Relaxed point defects in SnGeSi2 (I-42d)

Each is one defect in a periodic cell, named by the atoms that it adds and removes. Nearby atoms may have rearranged, and its site needn't be the most stable one. Unless it was free, the lattice is the bulk crystal's, which may come from another functional.

One Sn vacancy (Ge12Si24Sn11, charge -2), loosely relaxed in r2SCAN:
47
Lattice="2.8945 -8.6834 -5.7534 2.8945 8.6834 -5.7534 8.6834 -2.8945 5.7534" pbc="T T T"
Sn 5.727 -2.818 -8.722
Si 4.375 -4.469 -7.22
Si 7.241 -1.32 -7.212
Si 4.36 1.29 -7.238
Ge 5.764 -0.024 -5.756
Sn 2.915 2.889 -5.779
Ge 5.722 -5.847 -5.714
Sn 8.691 -2.916 -5.745
Ge 5.709 5.857 -5.74
Si 4.237 -7.548 -4.662
Si 13.227 -4.073 -4.705
Si 7.065 -4.371 -4.321
Si 10.324 -1.474 -4.315
Si 4.442 -1.444 -4.272
Si 7.083 1.434 -4.324
Si 4.486 4.35 -4.307
Sn 2.969 -5.882 -2.984
Ge 11.674 -2.96 -2.955
Ge 5.744 -8.641 -2.902
Sn 8.693 -5.801 -2.861
Ge 5.77 -2.91 -2.865
Sn 8.694 -0.017 -2.88
Ge 5.796 2.887 -2.867
Sn 2.779 -0.05 -2.764
Si 4.277 -4.207 -1.464
Si 10.166 -4.173 -1.466
Si 10.127 1.603 -1.452
Si 7.263 -7.435 -1.444
Si 7.231 -1.604 -1.427
Si 4.312 1.602 -1.444
Si 7.27 4.169 -1.43
Si 10.365 -10.165 -1.292
Si 1.125 -1.334 -1.136
Ge 8.77 -8.739 0.017
Sn 5.791 -5.786 -0.003
Sn 11.57 -5.803 0.004
Ge 8.689 -2.907 0.006
Sn 5.777 0.011 0.025
Ge 8.769 2.939 0.058
Si 9.995 -1.436 1.444
Si 7.408 1.459 1.432
Si 9.993 -7.23 1.494
Si 7.377 -4.358 1.455
Si 4.184 -1.449 1.478
Ge 8.714 -5.725 2.949
Ge 8.665 -0.022 2.915
Sn 5.853 -2.859 2.951

One Sn vacancy (Ge12Si24Sn11, charge -4), loosely relaxed in r2SCAN:
47
Lattice="2.8945 -8.6834 -5.7534 2.8945 8.6834 -5.7534 8.6834 -2.8945 5.7534" pbc="T T T"
Sn 5.814 -2.81 -8.625
Si 4.486 1.384 -7.266
Si 7.346 -1.259 -7.186
Si 4.436 -4.459 -7.142
Ge 5.822 0.006 -5.76
Sn 2.992 2.902 -5.764
Sn 2.917 -2.899 -5.71
Sn 8.692 -2.915 -5.694
Si 3.016 -8.517 -5.568
Ge 5.559 -5.974 -5.548
Si 13.038 -4.193 -4.453
Si 7.045 -4.396 -4.321
Si 4.5 -1.411 -4.261
Si 10.345 -1.436 -4.3
Si 7.142 1.475 -4.324
Si 4.538 4.393 -4.282
Sn 3.206 -6.015 -3.25
Ge 5.621 -8.452 -3.006
Ge 11.683 -2.875 -2.884
Sn 8.727 0.017 -2.863
Ge 5.835 2.893 -2.863
Sn 8.668 -5.787 -2.821
Ge 5.806 -2.909 -2.845
Sn 2.905 0.036 -2.763
Si 4.256 -4.235 -1.505
Si 7.241 -7.481 -1.433
Si 10.194 -4.176 -1.435
Si 7.246 -1.566 -1.404
Si 10.178 1.628 -1.411
Si 7.286 4.208 -1.413
Si 10.293 -10.092 -1.267
Si 4.331 1.709 -1.35
Si 1.308 -1.403 -1.227
Sn 5.834 -5.753 -0.054
Ge 8.793 -8.646 0.047
Ge 8.731 -2.864 0.012
Ge 2.917 -2.815 0.011
Sn 5.774 0.032 0.047
Ge 8.74 2.92 0.049
Si 7.389 -4.306 1.459
Si 10.038 -1.406 1.474
Si 7.411 1.457 1.503
Si 10.056 -7.233 1.587
Si 4.157 -1.372 1.557
Ge 8.724 -5.698 2.926
Sn 5.837 -2.815 2.925
Ge 8.728 0.014 2.961

One Sn vacancy (Ge12Si24Sn11, charge -1, atomic moments summing to 0.5 μB), loosely relaxed in r2SCAN:
47
Lattice="2.8945 -8.6834 -5.7534 2.8945 8.6834 -5.7534 8.6834 -2.8945 5.7534" pbc="T T T"
Sn 5.752 -2.832 -8.75
Si 4.359 1.28 -7.26
Si 4.372 -4.445 -7.228
Si 7.213 -1.3 -7.234
Sn 2.895 -2.883 -5.754
Sn 8.689 -2.9 -5.799
Ge 5.739 -0.024 -5.751
Sn 2.912 2.867 -5.765
Ge 5.747 -5.787 -5.74
Sn 8.679 2.912 -5.731
Ge 5.737 5.811 -5.684
Si 13.195 -4.231 -4.774
Si 4.301 -7.467 -4.702
Si 10.313 -1.468 -4.36
Si 7.071 -4.328 -4.337
Si 7.09 1.409 -4.33
Si 4.505 4.294 -4.286
Si 4.415 -1.43 -4.238
Sn 2.956 -5.88 -2.998
Ge 11.719 -2.932 -3.048
Ge 5.714 -8.616 -2.947
Sn 8.686 -5.767 -2.892
Ge 5.767 -2.895 -2.861
Sn 8.689 -0.056 -2.894
Ge 5.806 2.841 -2.864
Sn 2.746 -0.038 -2.687
Ge 11.607 2.973 -2.734
Si 7.22 -7.37 -1.478
Si 4.285 -4.207 -1.469
Si 10.212 -4.172 -1.523
Si 10.117 1.546 -1.461
Si 7.232 -1.613 -1.416
Si 4.327 1.594 -1.41
Si 7.271 4.152 -1.448
Si 10.31 -10.067 -1.221
Si 1.161 -1.412 -0.997
Ge 8.698 -8.642 0.01
Ge 8.724 -2.907 -0.013
Sn 5.774 -0.014 0.041
Ge 8.724 2.87 0.01
Si 9.993 -7.199 1.495
Si 7.42 -4.345 1.467
Si 4.199 -1.467 1.521
Si 9.993 -1.458 1.473
Si 7.396 1.438 1.456
Ge 8.672 -0.016 2.932
Sn 5.885 -2.86 2.982

One Sn vacancy (Ge12Si24Sn11, charge -3, atomic moments summing to 0.5 μB), loosely relaxed in r2SCAN:
47
Lattice="2.8945 -8.6834 -5.7534 2.8945 8.6834 -5.7534 8.6834 -2.8945 5.7534" pbc="T T T"
Sn 5.809 -2.799 -8.654
Si 4.444 -4.445 -7.169
Si 7.303 -1.272 -7.156
Si 4.47 1.356 -7.25
Sn 2.983 2.913 -5.767
Sn 2.935 -2.891 -5.728
Sn 8.707 -2.905 -5.695
Ge 5.8 0.003 -5.727
Si 2.963 -8.531 -5.594
Ge 5.577 -5.936 -5.571
Si 13.011 -4.195 -4.465
Si 7.056 -4.38 -4.334
Si 10.342 -1.429 -4.297
Si 7.129 1.473 -4.308
Si 4.535 4.396 -4.293
Si 4.49 -1.419 -4.24
Sn 3.258 -6.101 -3.179
Ge 5.643 -8.467 -2.884
Ge 11.671 -2.882 -2.885
Sn 8.722 0.019 -2.86
Ge 5.817 2.904 -2.86
Sn 8.676 -5.775 -2.837
Ge 5.817 -2.909 -2.845
Sn 2.892 0.04 -2.766
Si 4.288 -4.236 -1.494
Si 7.266 -7.431 -1.396
Si 10.185 -4.175 -1.436
Si 7.243 -1.563 -1.402
Si 10.176 1.626 -1.419
Si 4.317 1.709 -1.358
Si 7.277 4.217 -1.425
Si 10.282 -10.087 -1.301
Si 1.304 -1.398 -1.235
Ge 8.801 -8.668 0.042
Sn 5.834 -5.742 -0.01
Ge 8.729 -2.861 0.012
Ge 2.894 -2.816 -0.008
Sn 5.774 0.051 0.037
Ge 8.729 2.924 0.036
Si 10.12 -7.279 1.541
Si 7.42 -4.314 1.468
Si 10.039 -1.404 1.466
Si 4.135 -1.346 1.513
Si 7.413 1.46 1.494
Ge 8.765 -5.736 2.935
Sn 5.827 -2.81 2.915
Ge 8.732 0.02 2.95

One Ge vacancy (Ge11Si24Sn12, charge +2), loosely relaxed in r2SCAN:
47
Lattice="2.8945 -8.6834 -5.7534 2.8945 8.6834 -5.7534 8.6834 -2.8945 5.7534" pbc="T T T"
Sn 5.736 -2.914 -8.6
Ge 8.69 -0.035 -8.628
Sn 5.776 2.84 -8.617
Si 7.207 -1.317 -7.192
Si 4.249 1.275 -7.185
Si 4.331 -4.412 -7.032
Si 5.919 0.215 -5.983
Ge 5.761 -5.865 -5.749
Sn 8.661 -2.897 -5.731
Ge 11.601 -0.005 -5.729
Sn 8.69 2.823 -5.721
Ge 5.726 5.741 -5.701
Sn 3.061 -2.639 -5.375
Si 4.473 -7.296 -4.292
Si 7.076 -4.4 -4.33
Si 12.851 -4.382 -4.315
Si 10.274 -1.457 -4.301
Si 7.009 1.391 -4.283
Si 4.423 4.3 -4.272
Sn 2.811 -0.188 -2.987
Ge 11.544 -2.95 -2.877
Sn 8.641 -0.066 -2.874
Ge 5.732 2.857 -2.859
Sn 8.708 -5.819 -2.787
Ge 5.753 -3.106 -2.789
Ge 11.516 2.822 -2.836
Sn 8.648 5.75 -2.848
Si 7.155 -1.644 -1.465
Si 4.286 1.466 -1.511
Si 10.107 -10.02 -1.415
Si 7.225 -7.427 -1.42
Si 4.258 -4.282 -1.362
Si 1.394 -1.679 -1.419
Si 10.046 1.551 -1.425
Si 7.183 4.159 -1.418
Si 10.162 -4.201 -1.34
Ge 8.629 -2.925 0.031
Sn 5.746 -0.043 0.02
Sn 11.515 -0.013 0.028
Ge 8.633 2.868 0.012
Sn 11.56 5.764 0.013
Si 7.366 1.406 1.445
Si 10 -7.212 1.487
Si 7.351 -4.381 1.482
Si 4.169 -1.504 1.455
Si 9.922 -1.448 1.458
Ge 8.665 0.04 3.005

One Ge vacancy (Ge11Si24Sn12, charge -2), loosely relaxed in r2SCAN:
47
Lattice="2.8945 -8.6834 -5.7534 2.8945 8.6834 -5.7534 8.6834 -2.8945 5.7534" pbc="T T T"
Sn 5.787 0.001 -11.499
Sn 5.784 -2.84 -8.642
Ge 8.612 -0.002 -8.622
Sn 5.776 2.784 -8.532
Si 4.311 -4.429 -7.192
Si 6.845 -0.932 -7.142
Si 4.871 0.825 -6.947
Ge 5.786 -5.764 -5.815
Sn 8.55 -2.738 -5.759
Sn 3.078 2.732 -5.768
Ge 5.794 5.762 -5.762
Ge 11.558 -0.004 -5.747
Sn 8.634 2.847 -5.664
Sn 2.933 -2.859 -5.616
Si 4.684 -1.199 -4.555
Si 6.844 1.268 -4.547
Si 4.509 -7.191 -4.343
Si 12.833 -4.352 -4.336
Si 7.046 -4.297 -4.327
Si 10.285 -1.454 -4.266
Si 4.506 4.331 -4.284
Sn 8.617 0.063 -2.954
Sn 8.667 -5.755 -2.872
Ge 5.721 -2.837 -2.926
Sn 2.948 -0.071 -2.943
Ge 5.849 2.852 -2.926
Ge 11.577 2.867 -2.854
Ge 11.701 -2.887 -2.789
Si 7.235 -1.603 -1.481
Si 4.337 1.603 -1.485
Si 10.131 -9.971 -1.441
Si 7.198 -7.365 -1.437
Si 4.368 -4.21 -1.446
Si 10.169 -4.207 -1.421
Si 1.462 -1.592 -1.436
Si 10.154 1.515 -1.435
Si 7.174 4.233 -1.443
Ge 8.697 -2.886 -0.016
Sn 5.772 -0.006 -0.024
Ge 8.664 2.885 -0.019
Si 7.397 -4.353 1.427
Si 4.169 -1.445 1.449
Si 10.018 -1.449 1.44
Si 7.358 1.452 1.435
Si 9.982 -7.283 1.485
Sn 5.787 -2.896 2.874
Ge 8.693 0.018 2.863

One Ge vacancy (Ge11Si24Sn12, charge -4), loosely relaxed in r2SCAN:
47
Lattice="2.8945 -8.6834 -5.7534 2.8945 8.6834 -5.7534 8.6834 -2.8945 5.7534" pbc="T T T"
Sn 5.871 -2.874 -8.597
Ge 8.715 0.022 -8.558
Sn 5.818 2.931 -8.531
Si 4.364 -4.444 -7.147
Si 7.185 -1.197 -7.079
Si 4.454 1.24 -7.064
Sn 2.938 2.941 -5.766
Sn 2.929 -8.655 -5.72
Ge 5.815 -5.77 -5.72
Sn 8.731 -2.85 -5.748
Sn 2.945 -2.826 -5.684
Ge 11.584 0.018 -5.714
Si 6.022 0.24 -5.56
Sn 8.402 2.661 -5.405
Si 4.623 -1.315 -4.356
Si 12.907 -4.358 -4.292
Si 7.108 -4.287 -4.275
Si 4.579 4.314 -4.254
Si 4.512 -7.2 -4.248
Si 10.293 -1.412 -4.219
Sn 8.476 0.22 -3.195
Ge 6.046 2.671 -3.118
Sn 2.972 0.049 -2.852
Sn 8.67 -5.772 -2.809
Ge 11.655 -2.871 -2.845
Ge 5.799 -2.834 -2.837
Si 7.322 -1.493 -1.489
Si 10.077 1.548 -1.495
Si 4.425 1.724 -1.468
Si 7.185 4.17 -1.483
Si 10.145 -9.956 -1.411
Si 10.158 -4.156 -1.407
Si 1.491 -1.56 -1.424
Si 7.185 -7.305 -1.302
Si 4.443 -4.197 -1.331
Ge 2.924 -2.876 0.022
Ge 8.682 -2.846 0.014
Sn 5.807 0.043 -0.022
Ge 8.696 2.92 -0.026
Si 7.362 -4.377 1.375
Si 10.017 -7.212 1.492
Si 4.228 -1.406 1.47
Si 10.025 -1.413 1.456
Si 7.39 1.487 1.465
Ge 8.677 -5.751 2.899
Sn 5.826 -2.908 2.884
Ge 8.711 0.032 2.898

One Ge vacancy (Ge11Si24Sn12, charge +1, atomic moments summing to 0.4 μB), loosely relaxed in r2SCAN:
47
Lattice="2.8945 -8.6834 -5.7534 2.8945 8.6834 -5.7534 8.6834 -2.8945 5.7534" pbc="T T T"
Sn 5.756 -2.907 -8.596
Ge 8.663 -0.031 -8.601
Sn 5.75 2.85 -8.61
Si 7.188 -1.301 -7.157
Si 4.314 1.259 -7.174
Si 4.339 -4.4 -7.032
Ge 5.764 -5.868 -5.751
Si 5.764 0.006 -5.804
Sn 8.663 -2.904 -5.742
Sn 14.461 -2.91 -5.739
Ge 11.596 -0.002 -5.723
Sn 8.672 2.829 -5.718
Ge 5.729 5.745 -5.7
Sn 3.078 -2.619 -5.347
Si 4.467 -7.277 -4.282
Si 7.083 -4.403 -4.328
Si 12.857 -4.373 -4.309
Si 10.27 -1.461 -4.297
Si 7 1.379 -4.332
Si 4.425 4.294 -4.276
Sn 2.826 -0.211 -3.019
Ge 11.561 -2.928 -2.859
Sn 8.634 -0.046 -2.886
Ge 5.748 2.842 -2.874
Sn 8.649 5.761 -2.855
Sn 8.719 -5.82 -2.782
Ge 5.728 -3.08 -2.824
Ge 11.521 2.835 -2.847
Si 7.154 -1.64 -1.485
Si 4.29 1.463 -1.527
Si 10.109 -10.011 -1.417
Si 7.222 -7.415 -1.417
Si 4.26 -4.268 -1.377
Si 1.4 -1.667 -1.422
Si 10.06 1.55 -1.435
Si 7.193 4.154 -1.428
Si 10.177 -4.198 -1.342
Ge 8.634 -2.915 0.016
Sn 5.745 -0.049 0.018
Sn 11.537 -0.029 0
Ge 8.648 2.868 0.009
Si 9.932 -1.444 1.446
Si 7.371 1.409 1.439
Si 10.001 -7.199 1.466
Si 7.346 -4.372 1.462
Si 4.154 -1.486 1.468
Ge 8.677 0.045 3.002

One Ge vacancy (Ge11Si24Sn12, charge -1, atomic moments summing to 0.5 μB), loosely relaxed in r2SCAN:
47
Lattice="2.8945 -8.6834 -5.7534 2.8945 8.6834 -5.7534 8.6834 -2.8945 5.7534" pbc="T T T"
Sn 5.7 -2.855 -8.707
Ge 8.612 0.032 -8.639
Sn 5.491 2.777 -8.355
Si 4.303 -4.466 -7.23
Si 7.1 -1.224 -7.226
Sn 3.155 2.799 -6.012
Sn 8.622 -2.845 -5.795
Ge 5.685 -5.786 -5.739
Sn 14.416 -2.881 -5.747
Si 5.745 0.081 -5.742
Si 7.045 -4.325 -4.36
Si 10.284 -1.494 -4.364
Si 4.496 -1.392 -4.39
Si 4.451 4.365 -4.371
Si 12.745 -4.278 -4.325
Si 7.039 1.457 -4.342
Si 4.339 -7.189 -4.234
Sn 8.699 -0.004 -2.951
Sn 8.654 -5.765 -2.898
Ge 5.761 -2.884 -2.91
Sn 2.867 0.024 -2.938
Ge 5.745 2.931 -2.902
Ge 11.741 -2.679 -2.747
Si 10.148 -4.135 -1.556
Si 10.137 -9.946 -1.488
Si 7.192 -7.356 -1.466
Si 4.269 -4.18 -1.498
Si 1.414 -1.553 -1.463
Si 7.221 -1.568 -1.494
Si 4.279 1.623 -1.453
Si 10.159 1.571 -1.497
Si 7.21 4.216 -1.479
Ge 8.688 -2.887 -0.076
Ge 8.653 -8.658 -0.032
Sn 11.533 -5.759 -0.035
Sn 5.745 -5.748 -0.025
Ge 2.877 -2.853 -0.027
Sn 5.759 0.023 -0.043
Ge 8.676 2.895 -0.044
Si 10.058 -1.403 1.276
Si 9.968 -7.238 1.449
Si 7.357 -4.288 1.387
Si 4.149 -1.396 1.418
Si 7.358 1.468 1.391
Ge 8.65 -5.749 2.833
Sn 5.759 -2.851 2.844
Ge 8.708 0.015 2.779

One Ge vacancy (Ge11Si24Sn12, charge -3, atomic moments summing to 0.5 μB), loosely relaxed in r2SCAN:
47
Lattice="2.8945 -8.6834 -5.7534 2.8945 8.6834 -5.7534 8.6834 -2.8945 5.7534" pbc="T T T"
Sn 5.871 -2.887 -8.618
Ge 8.711 0.019 -8.567
Sn 5.799 2.927 -8.531
Si 4.36 -4.438 -7.158
Si 7.181 -1.221 -7.117
Si 4.429 1.235 -7.086
Sn 8.709 -2.838 -5.754
Sn 2.959 2.925 -5.761
Sn 2.943 -8.664 -5.721
Ge 5.791 -5.76 -5.712
Sn 2.925 -2.834 -5.691
Si 5.979 0.178 -5.61
Sn 8.477 2.642 -5.421
Si 4.597 -1.339 -4.365
Si 7.106 -4.288 -4.285
Si 12.903 -4.33 -4.283
Si 10.254 -1.368 -4.264
Si 4.603 4.283 -4.261
Si 4.504 -7.196 -4.242
Sn 8.517 0.284 -3.103
Ge 6.027 2.668 -2.986
Ge 11.612 -2.837 -2.854
Sn 2.975 0.044 -2.855
Sn 8.72 5.767 -2.859
Sn 8.681 -5.764 -2.831
Ge 5.794 -2.849 -2.839
Si 7.291 -1.473 -1.497
Si 10.121 1.597 -1.463
Si 10.161 -9.97 -1.418
Si 10.155 -4.147 -1.418
Si 1.506 -1.573 -1.425
Si 4.394 1.704 -1.422
Si 7.199 4.187 -1.44
Si 7.213 -7.308 -1.343
Si 4.444 -4.228 -1.333
Ge 8.697 -8.667 0.013
Ge 2.939 -2.903 0.024
Ge 8.695 -2.825 -0.004
Sn 5.795 0.036 0.01
Ge 8.711 2.94 -0.004
Si 7.374 -4.349 1.363
Si 10.002 -7.218 1.48
Si 4.218 -1.427 1.484
Si 10.031 -1.408 1.45
Si 7.406 1.491 1.462
Ge 8.694 -5.735 2.887
Ge 8.715 0.029 2.893

One Si vacancy (Ge12Si23Sn12, charge +2), loosely relaxed in r2SCAN:
47
Lattice="2.8945 -8.6834 -5.7534 2.8945 8.6834 -5.7534 8.6834 -2.8945 5.7534" pbc="T T T"
Sn 5.738 2.755 -8.766
Sn 5.809 -2.914 -8.648
Ge 8.68 -0.176 -8.574
Si 4.246 -4.463 -7.256
Si 4.32 1.253 -7.207
Si 7.185 -1.353 -7.146
Ge 5.873 -5.618 -5.969
Ge 11.553 -0.001 -5.755
Sn 2.905 2.905 -5.773
Sn 8.67 2.881 -5.762
Ge 5.793 5.746 -5.773
Sn 8.709 -2.941 -5.748
Ge 5.756 -0.014 -5.736
Sn 3.12 -8.372 -5.416
Si 7.043 -4.361 -4.289
Si 12.939 -4.274 -4.304
Si 4.452 -1.47 -4.322
Si 10.27 -1.454 -4.308
Si 7.089 1.423 -4.326
Si 4.501 4.314 -4.322
Sn 8.675 -5.82 -2.899
Ge 5.759 -2.894 -2.885
Ge 11.552 -2.927 -2.876
Sn 2.869 -0.006 -2.901
Sn 8.679 -0.005 -2.88
Ge 5.815 2.888 -2.9
Ge 11.59 2.966 -2.781
Sn 8.737 5.784 -2.812
Si 7.188 -7.399 -1.496
Si 4.319 -4.284 -1.535
Si 10.079 -4.197 -1.463
Si 7.216 -1.597 -1.452
Si 4.346 1.566 -1.494
Si 10.191 -9.959 -1.376
Si 10.136 1.592 -1.448
Si 7.248 4.18 -1.449
Si 1.472 -1.49 -1.314
Sn 11.533 -5.77 -0.018
Ge 8.66 -2.889 -0.026
Sn 5.799 0.019 -0.016
Ge 8.74 2.928 -0.008
Si 9.95 -7.202 1.422
Si 7.397 -4.351 1.414
Si 4.22 -1.476 1.398
Si 9.982 -1.457 1.401
Si 7.401 1.476 1.409
Ge 8.662 -0.024 2.827

One Si vacancy (Ge12Si23Sn12, charge -2), loosely relaxed in r2SCAN:
47
Lattice="2.8945 -8.6834 -5.7534 2.8945 8.6834 -5.7534 8.6834 -2.8945 5.7534" pbc="T T T"
Sn 5.761 -2.868 -8.656
Si 4.393 1.296 -7.252
Si 4.4 -4.509 -7.189
Si 7.241 -1.297 -7.197
Sn 2.931 2.901 -5.796
Sn 8.671 -2.926 -5.747
Ge 5.762 -0.027 -5.747
Ge 5.547 -6.012 -5.592
Sn 3.096 -8.405 -5.487
Si 7.011 -4.41 -4.399
Si 12.909 -4.285 -4.408
Si 4.464 -1.462 -4.297
Si 10.293 -1.466 -4.335
Si 7.08 1.446 -4.334
Si 4.492 4.365 -4.334
Sn 3.18 -6.127 -3.093
Ge 5.625 -8.496 -2.861
Sn 8.645 -5.79 -2.899
Ge 5.791 -2.936 -2.896
Ge 11.59 -2.931 -2.886
Sn 2.886 0.011 -2.853
Sn 8.678 -0.01 -2.902
Ge 5.77 2.887 -2.896
Si 4.314 -4.272 -1.514
Si 10.112 -4.209 -1.456
Si 7.214 -1.601 -1.451
Si 10.127 1.593 -1.46
Si 7.233 4.207 -1.479
Si 10.182 -10.001 -1.425
Si 7.238 -7.407 -1.421
Si 1.398 -1.51 -1.354
Si 4.278 1.675 -1.417
Ge 8.732 -8.686 0.008
Sn 5.803 -5.775 -0.003
Sn 11.587 -5.814 -0.023
Ge 2.895 -2.89 -0.039
Ge 8.682 -2.887 -0.008
Sn 5.743 0.026 -0.026
Ge 8.678 2.911 -0.012
Si 7.4 -4.345 1.439
Si 9.999 -1.427 1.421
Si 4.088 -1.343 1.437
Si 7.369 1.453 1.415
Si 10.102 -7.319 1.477
Ge 8.742 -5.794 2.908
Sn 5.784 -2.834 2.877
Ge 8.688 0.032 2.871

One Si vacancy (Ge12Si23Sn12, charge -4), loosely relaxed in r2SCAN:
47
Lattice="2.8945 -8.6834 -5.7534 2.8945 8.6834 -5.7534 8.6834 -2.8945 5.7534" pbc="T T T"
Sn 5.763 -2.874 -8.632
Si 4.425 1.345 -7.287
Si 4.39 -4.514 -7.155
Si 7.298 -1.288 -7.236
Ge 5.794 -0.018 -5.804
Sn 2.941 2.873 -5.795
Sn 8.656 -2.931 -5.747
Ge 5.534 -6.023 -5.574
Sn 3.216 -8.393 -5.415
Si 7.005 -4.42 -4.374
Si 12.939 -4.272 -4.398
Si 10.301 -1.463 -4.34
Si 4.478 -1.441 -4.325
Si 7.09 1.451 -4.348
Si 4.492 4.354 -4.319
Sn 3.118 -5.977 -3.217
Ge 5.566 -8.495 -3.081
Sn 8.624 -5.813 -2.874
Ge 5.779 -2.931 -2.894
Ge 11.603 -2.911 -2.891
Sn 8.687 -0.007 -2.905
Ge 5.786 2.873 -2.887
Sn 2.895 -0.005 -2.839
Si 7.18 -7.5 -1.488
Si 4.274 -4.273 -1.518
Si 10.123 -4.206 -1.453
Si 7.251 4.19 -1.452
Si 7.222 -1.601 -1.447
Si 10.132 1.597 -1.443
Si 4.288 1.663 -1.389
Si 10.228 -10.026 -1.347
Si 1.391 -1.527 -1.328
Sn 5.808 -5.801 -0.069
Ge 8.718 -8.654 -0.013
Sn 11.56 -5.816 0
Ge 2.927 -2.901 -0.026
Ge 8.684 -2.893 -0.004
Sn 5.743 -0.007 -0.007
Ge 8.691 2.899 0.011
Si 7.353 -4.332 1.439
Si 9.995 -1.43 1.443
Si 7.365 1.442 1.436
Si 9.987 -7.245 1.522
Si 4.131 -1.412 1.497
Ge 8.688 -5.737 2.892
Sn 5.805 -2.833 2.9
Ge 8.682 0.021 2.892

One Si vacancy (Ge12Si23Sn12, charge +1, atomic moments summing to 0.5 μB), loosely relaxed in r2SCAN:
47
Lattice="2.8945 -8.6834 -5.7534 2.8945 8.6834 -5.7534 8.6834 -2.8945 5.7534" pbc="T T T"
Sn 5.745 2.734 -8.792
Sn 5.784 -2.908 -8.641
Ge 8.655 -0.144 -8.614
Si 4.322 -4.496 -7.226
Si 7.189 -1.339 -7.167
Si 4.32 1.262 -7.209
Ge 5.677 -5.88 -5.765
Sn 2.912 2.915 -5.772
Sn 8.667 2.88 -5.77
Sn 8.686 -2.943 -5.747
Ge 5.76 -0.01 -5.738
Sn 3.155 -8.335 -5.392
Si 7.014 -4.397 -4.352
Si 12.949 -4.255 -4.329
Si 4.459 -1.472 -4.32
Si 10.263 -1.451 -4.327
Si 7.077 1.44 -4.319
Si 4.501 4.336 -4.317
Sn 8.666 -5.8 -2.914
Ge 5.783 -2.913 -2.904
Ge 11.554 -2.922 -2.886
Sn 2.895 0.01 -2.89
Sn 8.68 0.005 -2.889
Ge 5.796 2.896 -2.879
Si 4.32 -4.283 -1.554
Si 7.186 -7.395 -1.516
Si 10.091 -4.201 -1.468
Si 7.227 -1.603 -1.461
Si 4.327 1.601 -1.454
Si 10.138 1.602 -1.45
Si 10.206 -9.954 -1.374
Si 7.251 4.195 -1.449
Si 1.476 -1.472 -1.319
Ge 8.659 -8.674 -0.015
Sn 11.563 -5.787 -0.042
Ge 2.901 -2.931 -0.028
Ge 8.677 -2.887 -0.023
Sn 5.804 0.02 -0.029
Ge 8.738 2.935 0
Si 9.959 -7.198 1.41
Si 7.399 -4.347 1.407
Si 4.224 -1.471 1.395
Si 9.992 -1.445 1.411
Si 7.401 1.473 1.415
Ge 8.682 0 2.85
Sn 5.854 -2.892 2.94
Ge 8.706 -5.711 2.967

One Si vacancy (Ge12Si23Sn12, charge -1, atomic moments summing to 0.5 μB), loosely relaxed in r2SCAN:
47
Lattice="2.8945 -8.6834 -5.7534 2.8945 8.6834 -5.7534 8.6834 -2.8945 5.7534" pbc="T T T"
Sn 5.766 -2.889 -8.642
Ge 8.58 0.019 -8.642
Si 4.399 -4.515 -7.178
Si 7.223 -1.322 -7.185
Si 4.369 1.291 -7.238
Sn 2.926 2.905 -5.783
Sn 8.688 -2.924 -5.746
Ge 5.764 -0.019 -5.746
Ge 5.564 -5.994 -5.577
Sn 3.062 -8.418 -5.45
Si 7.021 -4.39 -4.404
Si 12.901 -4.29 -4.364
Si 4.468 -1.459 -4.3
Si 10.285 -1.453 -4.337
Si 7.078 1.447 -4.327
Si 4.495 4.355 -4.326
Sn 3.03 -6.059 -3.125
Sn 8.654 -5.777 -2.912
Ge 5.799 -2.927 -2.903
Ge 11.571 -2.921 -2.879
Sn 2.908 0.028 -2.852
Sn 8.682 0 -2.898
Ge 5.78 2.892 -2.883
Si 4.315 -4.286 -1.555
Si 7.211 -7.397 -1.487
Si 10.107 -4.204 -1.456
Si 7.226 -1.6 -1.454
Si 10.133 1.599 -1.452
Si 7.244 4.205 -1.466
Si 10.186 -9.968 -1.407
Si 4.29 1.681 -1.4
Si 1.439 -1.489 -1.341
Ge 8.694 -8.667 -0.011
Sn 5.785 -5.792 -0.021
Sn 11.591 -5.799 -0.031
Ge 2.899 -2.919 -0.045
Ge 8.686 -2.884 -0.008
Sn 5.771 0.029 -0.032
Ge 8.694 2.91 -0.002
Si 10.032 -7.251 1.437
Si 7.398 -4.347 1.417
Si 4.162 -1.417 1.405
Si 10.002 -1.432 1.427
Si 7.379 1.456 1.426
Ge 8.723 -5.749 2.934
Sn 5.82 -2.865 2.902
Ge 8.701 0.028 2.878

One Si vacancy (Ge12Si23Sn12, charge -3, atomic moments summing to 0.5 μB), loosely relaxed in r2SCAN:
47
Lattice="2.8945 -8.6834 -5.7534 2.8945 8.6834 -5.7534 8.6834 -2.8945 5.7534" pbc="T T T"
Sn 5.763 -2.868 -8.647
Si 4.407 1.316 -7.266
Si 4.394 -4.507 -7.178
Si 7.272 -1.293 -7.216
Ge 5.781 -0.023 -5.774
Sn 2.935 2.887 -5.796
Sn 8.662 -2.927 -5.746
Ge 5.536 -6.008 -5.586
Sn 3.151 -8.406 -5.457
Si 7.011 -4.416 -4.386
Si 12.921 -4.281 -4.405
Si 4.472 -1.451 -4.311
Si 10.298 -1.464 -4.338
Si 7.084 1.448 -4.336
Si 4.491 4.36 -4.327
Sn 3.155 -6.052 -3.141
Ge 5.594 -8.49 -2.968
Sn 8.635 -5.801 -2.886
Ge 5.789 -2.932 -2.896
Ge 11.596 -2.922 -2.89
Sn 8.683 -0.009 -2.903
Ge 5.773 2.879 -2.889
Sn 2.89 0.003 -2.848
Si 7.209 -7.452 -1.453
Si 4.301 -4.265 -1.51
Si 10.116 -4.206 -1.455
Si 10.129 1.594 -1.451
Si 7.239 4.198 -1.464
Si 10.204 -10.015 -1.388
Si 7.215 -1.597 -1.447
Si 4.277 1.668 -1.4
Si 1.393 -1.519 -1.344
Ge 8.724 -8.67 -0.005
Sn 5.807 -5.788 -0.031
Sn 11.576 -5.81 -0.016
Ge 2.909 -2.893 -0.033
Ge 8.682 -2.889 -0.008
Sn 5.74 0.012 -0.016
Ge 8.682 2.903 -0.002
Si 7.382 -4.342 1.441
Si 9.996 -1.43 1.431
Si 7.366 1.446 1.426
Si 10.052 -7.286 1.491
Si 4.113 -1.382 1.469
Ge 8.721 -5.775 2.899
Sn 5.795 -2.839 2.888
Ge 8.685 0.025 2.88
